Relaxed surfaces of Ge3S11PSc12K2 (Ama2)

Miller indices refer to the conventional cell with roughly a = 33.6 Å, b = 6.5 Å, c = 11.3 Å. A slab's termination, or an adsorbate's site, needn't be the most stable one. Unless it was free, the lattice is the bulk crystal's, which may come from another functional.

A (100) slab (9 Ge, 6 K, 3 P, 33 S and 36 Sc atoms), relaxed in r2SCAN:
87
Lattice="6.5317 0 0 3.2658 5.6623 0 0 0 65.7816" pbc="T T F"
K 5.44 1.889 8.087
S 7.625 1.898 10.095
S 4.338 3.769 10.097
S 7.63 5.65 10.094
Sc 3.241 1.848 11.418
Sc 6.511 3.81 11.422
Sc 3.307 5.659 11.408
S 5.445 1.889 13.045
S 8.701 3.779 13.045
Ge 5.441 5.655 13.061
Sc 4.348 0.027 14.602
Sc 1.114 1.886 14.616
Sc 4.341 3.759 14.614
Ge 0.001 0 16.142
P 3.268 1.892 16.142
S 6.533 3.771 16.142
Sc 2.187 0.027 17.682
Sc 5.421 1.887 17.668
Sc 2.195 3.759 17.67
S 1.09 1.889 19.238
S 4.366 3.78 19.238
Ge 7.625 5.655 19.223
Sc 3.294 1.846 20.867
Sc 6.558 3.812 20.863
Sc 9.757 5.661 20.877
S 5.456 1.901 22.188
S 2.193 3.755 22.186
S 5.427 5.662 22.189
K 1.094 1.886 24.517
K 4.359 3.775 24.516
S 2.16 0 26.844
S 5.455 1.902 26.845
S 2.191 3.756 26.846
Sc 3.292 1.846 28.166
Sc 6.557 3.812 28.169
Sc 9.756 5.661 28.156
S 7.62 1.89 29.794
S 4.365 3.78 29.794
Ge 7.624 5.656 29.81
Sc 2.185 0.028 31.35
Sc 5.419 1.888 31.365
Sc 2.194 3.759 31.362
Ge 0 0.001 32.891
P 3.266 1.893 32.891
S 6.532 3.772 32.891
Sc 4.347 0.028 34.431
Sc 1.112 1.888 34.417
Sc 4.338 3.759 34.419
S 5.443 1.89 35.987
S 8.699 3.78 35.987
Ge 5.439 5.656 35.972
Sc 3.239 1.846 37.616
Sc 6.507 3.812 37.612
Sc 3.308 5.661 37.626
S 4.372 0 38.938
S 7.609 1.902 38.937
S 4.34 3.756 38.935
K 5.437 1.886 41.265
K 8.704 3.775 41.265
S 7.607 1.901 43.594
S 4.339 3.755 43.596
S 7.637 5.662 43.593
Sc 3.238 1.846 44.915
Sc 6.505 3.812 44.919
Sc 3.306 5.661 44.905
S 5.442 1.889 46.543
S 8.697 3.78 46.544
Ge 5.438 5.655 46.559
Sc 4.345 0.027 48.099
Sc 1.111 1.887 48.114
Sc 4.337 3.759 48.112
Ge 6.53 0 49.64
P 3.264 1.892 49.64
S 6.53 3.771 49.64
Sc 2.184 0.027 51.18
Sc 5.417 1.886 51.165
Sc 2.191 3.759 51.168
S 7.618 1.889 52.737
S 4.363 3.779 52.737
Ge 7.622 5.655 52.72
Sc 3.29 1.848 54.363
Sc 6.552 3.81 54.36
Sc 9.756 5.659 54.373
S 5.438 1.898 55.686
S 2.194 3.769 55.684
S 5.433 5.65 55.688
K 1.091 1.889 57.695

A (100) slab (12 Ge, 8 K, 4 P, 44 S and 48 Sc atoms), relaxed in r2SCAN:
116
Lattice="6.5366 0 0 0.0099 11.3161 0 0 0 49.0411" pbc="T T F"
K 1.056 1.639 8.11
K 1.047 5.921 8.11
S 5.435 1.871 10.119
S 2.144 3.776 10.055
S 5.436 5.673 10.123
S 5.453 9.431 10.128
S 2.211 7.556 10.166
S 2.212 11.306 10.167
Sc 6.473 3.774 11.444
Sc 3.29 5.629 11.438
Sc 3.276 9.432 11.446
Sc 0.014 11.254 11.44
Sc 3.288 1.917 11.45
Sc 0.011 7.607 11.455
S 4.36 0.02 13.078
S 1.093 1.894 13.067
Ge 4.345 3.772 13.079
S 1.093 5.661 13.067
S 4.369 7.537 13.079
Ge 1.102 9.43 13.101
Sc 5.471 1.909 14.627
Sc 2.157 3.778 14.635
Sc 5.465 5.635 14.642
Sc 2.205 7.563 14.628
Sc 5.442 9.435 14.642
Sc 2.202 11.297 14.642
Ge 0.002 0.004 16.166
S 3.269 1.886 16.165
P 0.007 3.775 16.165
Ge 3.276 5.656 16.165
S 6.542 7.54 16.166
P 3.285 9.432 16.166
Sc 1.082 1.907 17.689
Sc 4.39 3.779 17.705
Sc 1.091 5.635 17.692
Sc 4.355 7.564 17.689
Sc 1.128 9.437 17.703
Sc 4.364 11.294 17.692
Ge 5.447 1.879 19.242
Ge 2.184 7.537 19.241
S 2.183 0.001 19.258
S 2.193 3.766 19.258
S 5.456 5.659 19.258
S 5.468 9.424 19.257
Sc 6.517 0.035 20.893
Sc 3.317 1.883 20.88
Sc 6.519 3.729 20.885
Sc 3.254 5.694 20.894
Sc 0.053 7.541 20.88
Sc 3.256 9.387 20.883
S 1.11 1.883 22.203
S 4.354 3.786 22.205
S 1.087 5.637 22.202
S 4.384 7.541 22.203
S 1.091 9.444 22.204
S 4.36 11.294 22.202
K 2.186 3.768 24.518
K 5.456 5.653 24.524
K 5.459 9.426 24.523
K 2.192 11.311 24.517
S 1.111 1.883 26.838
S 4.354 3.786 26.837
S 1.087 5.636 26.839
S 4.384 7.541 26.838
S 1.091 9.444 26.836
S 4.36 11.295 26.839
Sc 6.517 0.036 28.147
Sc 3.254 5.693 28.148
Sc 3.316 1.883 28.161
Sc 6.52 3.729 28.158
Sc 0.053 7.541 28.161
Sc 3.256 9.387 28.157
S 2.183 0.001 29.783
Ge 5.447 1.879 29.8
S 2.195 3.766 29.784
S 5.456 5.659 29.784
Ge 2.184 7.537 29.799
S 5.467 9.424 29.783
Sc 4.392 3.779 31.338
Sc 1.09 5.636 31.349
Sc 1.127 9.437 31.336
Sc 4.364 11.293 31.349
Sc 1.081 1.906 31.352
Sc 4.355 7.565 31.352
S 3.269 1.882 32.875
P 0.012 3.774 32.875
Ge 3.276 5.662 32.875
S 0.006 7.544 32.876
P 3.281 9.433 32.876
Ge 0.012 11.314 32.876
Sc 5.468 1.905 34.413
Sc 2.168 3.777 34.399
Sc 5.466 5.639 34.399
Sc 2.207 7.567 34.414
Sc 5.43 9.437 34.406
Sc 2.202 11.293 34.399
Ge 4.366 3.772 35.94
S 4.356 0.003 35.974
S 1.096 1.879 35.962
S 1.097 5.678 35.963
S 4.366 7.552 35.974
Ge 1.082 9.43 35.962
Sc 3.274 1.949 37.586
Sc 6.539 3.774 37.595
Sc 3.277 5.596 37.602
Sc 0.024 7.575 37.591
Sc 3.21 9.432 37.597
Sc 0.026 11.287 37.603
S 2.162 0.015 38.918
S 5.474 1.898 38.875
S 2.18 3.773 38.914
S 5.475 5.648 38.874
S 2.172 7.529 38.922
S 5.418 9.434 38.986
K 4.31 0.263 40.931
K 4.329 7.297 40.931

A (100) slab with Ge3PS11Sc12 beyond the crystal's formula (24 Ge, 14 K, 8 P, 88 S and 96 Sc atoms), relaxed in r2SCAN:
230
Lattice="6.5366 0 0 0.0099 11.3161 0 0 0 82.5222" pbc="T T F"
K 4.335 0.005 7.974
S 2.175 0.008 10.119
S 5.45 1.865 10.114
S 2.17 3.76 10.11
S 5.465 5.674 10.103
S 2.199 7.548 10.106
S 5.437 9.444 10.116
Sc 6.509 3.795 11.333
Sc 3.295 5.629 11.31
Sc 0.038 7.558 11.337
Sc 3.271 1.939 11.387
Sc 3.228 9.406 11.386
Sc 0.024 11.286 11.391
S 4.359 0.011 13.071
S 1.095 1.884 13.064
Ge 4.36 3.777 13.065
S 1.096 5.67 13.056
S 4.37 7.546 13.061
Ge 1.086 9.423 13.075
Sc 5.467 1.913 14.577
Sc 2.169 3.783 14.585
Sc 5.464 5.634 14.588
Sc 2.207 7.56 14.577
Sc 5.437 9.434 14.594
Sc 2.197 11.287 14.598
S 3.265 1.882 16.15
P 0.013 3.776 16.144
Ge 3.276 5.658 16.146
P 3.282 9.431 16.149
Ge 6.536 0.002 16.15
S 6.541 7.54 16.151
Sc 1.077 1.906 17.667
Sc 4.392 3.78 17.685
Sc 1.094 5.636 17.67
Sc 4.35 7.561 17.669
Sc 1.126 9.44 17.687
Sc 4.366 11.294 17.672
S 2.181 0.001 19.246
Ge 5.444 1.881 19.229
S 2.193 3.765 19.244
S 5.456 5.659 19.244
Ge 2.181 7.539 19.229
S 5.465 9.422 19.245
Sc 6.514 0.037 20.886
Sc 3.316 1.883 20.87
Sc 6.517 3.728 20.874
Sc 3.251 5.694 20.885
Sc 0.052 7.541 20.87
Sc 3.254 9.386 20.875
S 1.109 1.883 22.194
S 4.352 3.788 22.196
S 1.084 5.636 22.193
S 4.382 7.541 22.194
S 1.088 9.446 22.196
S 4.357 11.294 22.193
K 2.183 3.768 24.521
K 5.454 5.654 24.521
K 5.457 9.426 24.521
K 2.19 11.312 24.521
S 1.108 1.883 26.845
S 4.351 3.787 26.844
S 1.084 5.637 26.846
S 4.381 7.541 26.845
S 1.088 9.445 26.844
S 4.357 11.295 26.846
Sc 6.514 0.036 28.156
Sc 3.314 1.883 28.17
Sc 6.517 3.729 28.166
Sc 3.251 5.694 28.156
Sc 0.051 7.541 28.17
Sc 3.253 9.387 28.166
S 2.18 0.002 29.794
Ge 5.444 1.88 29.81
S 2.191 3.766 29.794
S 5.453 5.66 29.794
Ge 2.181 7.538 29.81
S 5.464 9.424 29.794
Sc 1.078 1.907 31.365
Sc 4.389 3.779 31.35
Sc 1.088 5.636 31.362
Sc 4.352 7.565 31.365
Sc 1.125 9.437 31.35
Sc 4.362 11.294 31.362
Ge 0 0.001 32.89
S 3.267 1.885 32.891
P 0.007 3.775 32.89
Ge 3.273 5.659 32.89
S 6.54 7.543 32.891
P 3.28 9.433 32.89
Sc 5.468 1.907 34.431
Sc 2.159 3.779 34.419
Sc 5.463 5.637 34.416
Sc 2.205 7.565 34.431
Sc 5.433 9.437 34.419
Sc 2.2 11.295 34.416
S 4.356 0.011 35.987
S 1.092 1.887 35.987
Ge 4.353 3.772 35.971
S 1.093 5.67 35.987
S 4.366 7.545 35.987
Ge 1.089 9.43 35.971
Sc 3.289 1.926 37.611
Sc 6.49 3.774 37.615
Sc 3.292 5.621 37.625
Sc 0.025 7.584 37.611
Sc 3.227 9.432 37.615
Sc 0.029 11.279 37.625
S 2.185 0.017 38.936
S 5.457 1.871 38.937
S 2.158 3.775 38.934
S 5.458 5.675 38.936
S 2.193 7.529 38.937
S 5.431 9.433 38.934
K 4.354 0.004 41.261
K 1.088 1.89 41.261
K 1.091 5.662 41.261
K 4.361 7.548 41.261
S 2.185 0.017 43.586
S 5.457 1.871 43.585
S 2.158 3.775 43.588
S 5.458 5.675 43.586
S 2.193 7.529 43.585
S 5.431 9.433 43.588
Sc 3.289 1.926 44.911
Sc 6.49 3.774 44.907
Sc 3.292 5.621 44.897
Sc 0.025 7.584 44.911
Sc 3.227 9.432 44.907
Sc 0.029 11.279 44.897
S 4.356 0.011 46.536
S 1.092 1.887 46.536
S 1.093 5.67 46.536
S 4.366 7.545 46.536
Ge 4.353 3.772 46.551
Ge 1.089 9.43 46.551
Sc 5.468 1.907 48.091
Sc 2.159 3.779 48.104
Sc 5.463 5.637 48.106
Sc 2.205 7.565 48.091
Sc 5.433 9.437 48.104
Sc 2.2 11.295 48.106
Ge 0 0.001 49.632
S 3.267 1.885 49.632
P 0.007 3.775 49.632
Ge 3.273 5.659 49.632
S 6.54 7.543 49.632
P 3.28 9.433 49.632
Sc 1.078 1.907 51.157
Sc 4.389 3.779 51.172
Sc 1.088 5.636 51.16
Sc 4.352 7.565 51.157
Sc 1.125 9.437 51.172
Sc 4.362 11.294 51.16
S 2.18 0.002 52.728
Ge 5.444 1.88 52.712
S 2.191 3.766 52.728
S 5.453 5.66 52.728
Ge 2.181 7.538 52.712
S 5.464 9.424 52.728
Sc 6.514 0.036 54.366
Sc 3.314 1.883 54.352
Sc 6.517 3.729 54.356
Sc 3.251 5.694 54.366
Sc 0.051 7.541 54.352
Sc 3.253 9.387 54.356
S 1.108 1.883 55.677
S 4.351 3.787 55.679
S 1.084 5.637 55.676
S 4.381 7.541 55.677
S 1.088 9.445 55.679
S 4.357 11.295 55.676
K 2.183 3.768 58.002
K 5.454 5.654 58.001
K 5.457 9.426 58.001
K 2.19 11.312 58.001
S 1.109 1.883 60.328
S 4.352 3.788 60.326
S 1.084 5.636 60.329
S 4.382 7.541 60.328
S 1.088 9.446 60.326
S 4.357 11.294 60.329
Sc 6.514 0.037 61.636
Sc 6.517 3.728 61.648
Sc 3.251 5.694 61.637
Sc 3.254 9.386 61.647
Sc 3.316 1.883 61.652
Sc 0.052 7.541 61.652
S 2.181 0.001 63.277
Ge 5.444 1.881 63.294
S 2.193 3.765 63.278
S 5.456 5.659 63.278
Ge 2.181 7.539 63.294
S 5.465 9.422 63.277
Sc 4.392 3.78 64.837
Sc 1.126 9.44 64.835
Sc 1.077 1.906 64.855
Sc 1.094 5.636 64.853
Sc 4.35 7.561 64.854
Sc 4.366 11.294 64.851
Ge 6.536 0.002 66.372
S 3.265 1.882 66.373
P 0.013 3.776 66.378
Ge 3.276 5.658 66.376
S 6.541 7.54 66.372
P 3.282 9.431 66.374
Sc 5.467 1.913 67.945
Sc 2.169 3.783 67.937
Sc 5.464 5.634 67.934
Sc 2.207 7.56 67.945
Sc 5.437 9.434 67.928
Sc 2.197 11.287 67.924
Ge 1.086 9.423 69.447
S 4.359 0.011 69.451
S 1.095 1.884 69.458
Ge 4.36 3.777 69.457
S 1.096 5.67 69.467
S 4.37 7.546 69.462
Sc 3.271 1.939 71.135
Sc 3.228 9.406 71.136
Sc 0.024 11.286 71.131
Sc 6.509 3.795 71.19
Sc 3.295 5.629 71.212
Sc 0.038 7.558 71.185
S 2.175 0.008 72.403
S 5.45 1.865 72.409
S 2.17 3.76 72.412
S 5.465 5.674 72.419
S 2.199 7.548 72.416
S 5.437 9.444 72.406
K 4.335 0.005 74.548

A (100) slab with K2 beyond the crystal's formula (12 Ge, 10 K, 4 P, 44 S and 48 Sc atoms), relaxed in r2SCAN:
118
Lattice="6.5366 0 0 0.0099 11.3161 0 0 0 49.0411" pbc="T T F"
K 2.225 0.308 8.022
K 5.477 5.399 8.042
K 5.464 9.404 8.034
S 1.081 1.917 10.146
S 4.326 3.744 10.135
S 1.09 5.634 10.103
S 4.385 7.51 10.068
S 1.121 9.467 10.063
S 4.372 11.305 10.102
Sc 3.235 5.668 11.429
Sc 0.067 7.531 11.441
Sc 6.53 0.05 11.462
Sc 3.294 1.89 11.486
Sc 6.503 3.742 11.469
Sc 3.267 9.376 11.452
S 5.468 9.418 13.038
Ge 5.44 1.876 13.087
S 2.187 3.769 13.067
S 5.45 5.668 13.052
Ge 2.187 7.536 13.06
S 2.192 11.305 13.053
Sc 1.081 1.907 14.64
Sc 4.386 3.782 14.624
Sc 1.083 5.636 14.631
Sc 4.357 7.566 14.629
Sc 1.124 9.432 14.616
Sc 4.358 11.288 14.632
Ge 3.271 5.663 16.15
S 6.54 7.543 16.148
P 3.279 9.43 16.15
S 3.267 1.883 16.153
P 0.005 3.775 16.153
Ge 0.01 11.312 16.15
Sc 5.467 1.907 17.687
Sc 2.158 3.778 17.678
Sc 5.464 5.638 17.675
Sc 2.202 7.566 17.688
Sc 5.431 9.434 17.678
Sc 2.2 11.295 17.675
S 4.356 0.01 19.244
S 1.091 1.887 19.244
Ge 4.351 3.773 19.228
S 1.092 5.669 19.245
S 4.364 7.545 19.244
Ge 1.088 9.43 19.229
Sc 3.287 1.926 20.867
Sc 6.489 3.775 20.871
Sc 3.291 5.621 20.881
Sc 0.024 7.584 20.868
Sc 3.226 9.432 20.872
Sc 0.028 11.28 20.882
S 2.183 0.017 22.192
S 5.455 1.871 22.193
S 2.156 3.774 22.191
S 5.456 5.675 22.193
S 2.192 7.529 22.194
S 5.43 9.433 22.191
K 4.353 0.004 24.521
K 1.086 1.89 24.52
K 1.09 5.662 24.521
K 4.359 7.548 24.521
S 2.183 0.017 26.848
S 5.455 1.871 26.847
S 2.156 3.775 26.85
S 5.456 5.675 26.849
S 2.192 7.529 26.848
S 5.43 9.432 26.85
Sc 3.288 1.926 28.173
Sc 6.489 3.774 28.169
Sc 3.291 5.622 28.16
Sc 0.024 7.584 28.174
Sc 3.226 9.433 28.17
Sc 0.028 11.279 28.16
S 4.355 0.011 29.796
S 1.091 1.887 29.797
Ge 4.351 3.772 29.812
S 1.092 5.668 29.797
S 4.364 7.545 29.797
Ge 1.088 9.431 29.813
Sc 5.466 1.908 31.353
Sc 2.157 3.776 31.364
Sc 5.463 5.637 31.366
Sc 2.204 7.565 31.354
Sc 5.431 9.436 31.363
Sc 2.201 11.296 31.367
Ge 6.534 0.005 32.892
S 3.267 1.885 32.893
P 0.005 3.772 32.892
Ge 3.273 5.654 32.891
S 6.54 7.541 32.888
P 3.278 9.433 32.888
Sc 1.083 1.908 34.412
Sc 4.388 3.774 34.425
Sc 1.085 5.63 34.409
Sc 4.354 7.565 34.401
Sc 1.123 9.44 34.417
Sc 4.357 11.294 34.411
S 2.177 0.01 35.989
Ge 5.45 1.878 35.982
S 2.194 3.76 36.003
S 5.456 5.647 35.988
Ge 2.176 7.534 35.954
S 5.46 9.427 35.974
Sc 6.498 0.01 37.612
Sc 3.33 1.873 37.6
Sc 6.53 3.718 37.589
Sc 3.266 5.708 37.579
Sc 0.031 7.548 37.555
Sc 3.24 9.4 37.573
S 1.099 5.647 38.939
S 4.354 7.575 38.895
S 1.063 9.402 38.906
S 4.363 11.292 38.938
S 1.112 1.852 38.973
S 4.384 3.809 38.979
K 2.191 3.746 41.007
K 5.498 5.966 41.019
K 2.214 11.057 40.999

A (100) slab with K2S10Sc6 beyond the crystal's formula (6 Ge, 6 K, 2 P, 32 S and 30 Sc atoms), relaxed in r2SCAN:
76
Lattice="6.5317 0 0 3.2658 5.6623 0 0 0 59.5899" pbc="T T F"
S 1.09 1.884 8.024
S 4.355 3.772 8.024
Sc 3.112 2.154 9.462
Sc 6.378 3.503 9.462
Sc 3.577 5.66 9.461
S 5.355 1.728 10.76
S 8.62 3.928 10.76
S 5.626 5.66 10.758
K 1.092 1.885 13.057
K 4.358 3.773 13.057
S 5.454 1.901 15.382
S 2.191 3.754 15.383
S 5.424 5.661 15.381
Sc 3.292 1.845 16.702
Sc 6.556 3.811 16.706
Sc 9.755 5.66 16.692
S 7.619 1.889 18.33
S 4.364 3.779 18.33
Ge 7.623 5.655 18.346
Sc 2.184 0.027 19.886
Sc 5.419 1.887 19.9
Sc 2.193 3.758 19.897
Ge 6.531 0 21.425
P 3.265 1.892 21.425
S 6.531 3.771 21.425
Sc 4.346 0.027 22.965
Sc 1.112 1.887 22.95
Sc 4.337 3.759 22.953
S 5.443 1.889 24.521
S 8.698 3.78 24.52
Ge 5.439 5.655 24.505
Sc 3.239 1.846 26.148
Sc 6.506 3.812 26.145
Sc 3.307 5.661 26.158
S 7.608 1.901 27.469
S 4.34 3.755 27.467
S 7.637 5.662 27.47
K 5.437 1.887 29.795
K 8.704 3.774 29.795
S 7.608 1.901 32.121
S 4.34 3.755 32.123
S 7.637 5.662 32.12
Sc 3.239 1.846 33.441
Sc 6.506 3.812 33.445
Sc 3.307 5.661 33.432
S 5.443 1.889 35.069
S 8.698 3.78 35.069
Ge 5.439 5.655 35.085
Sc 4.346 0.027 36.625
Sc 1.112 1.887 36.64
Sc 4.337 3.759 36.637
Ge 6.531 0 38.165
P 3.265 1.892 38.165
S 6.531 3.771 38.165
Sc 2.184 0.027 39.704
Sc 5.419 1.887 39.69
Sc 2.193 3.758 39.692
Ge 7.623 5.655 41.244
S 7.619 1.889 41.26
S 4.364 3.779 41.26
Sc 3.292 1.845 42.888
Sc 6.556 3.811 42.884
Sc 9.755 5.66 42.897
S 5.454 1.901 44.208
S 2.191 3.754 44.207
S 5.424 5.661 44.209
K 1.092 1.885 46.533
K 4.358 3.773 46.533
S 5.355 1.728 48.83
S 8.62 3.928 48.83
S 5.626 5.66 48.832
Sc 3.112 2.154 50.128
Sc 6.378 3.503 50.128
Sc 3.577 5.66 50.129
S 1.09 1.884 51.566
S 4.355 3.772 51.566
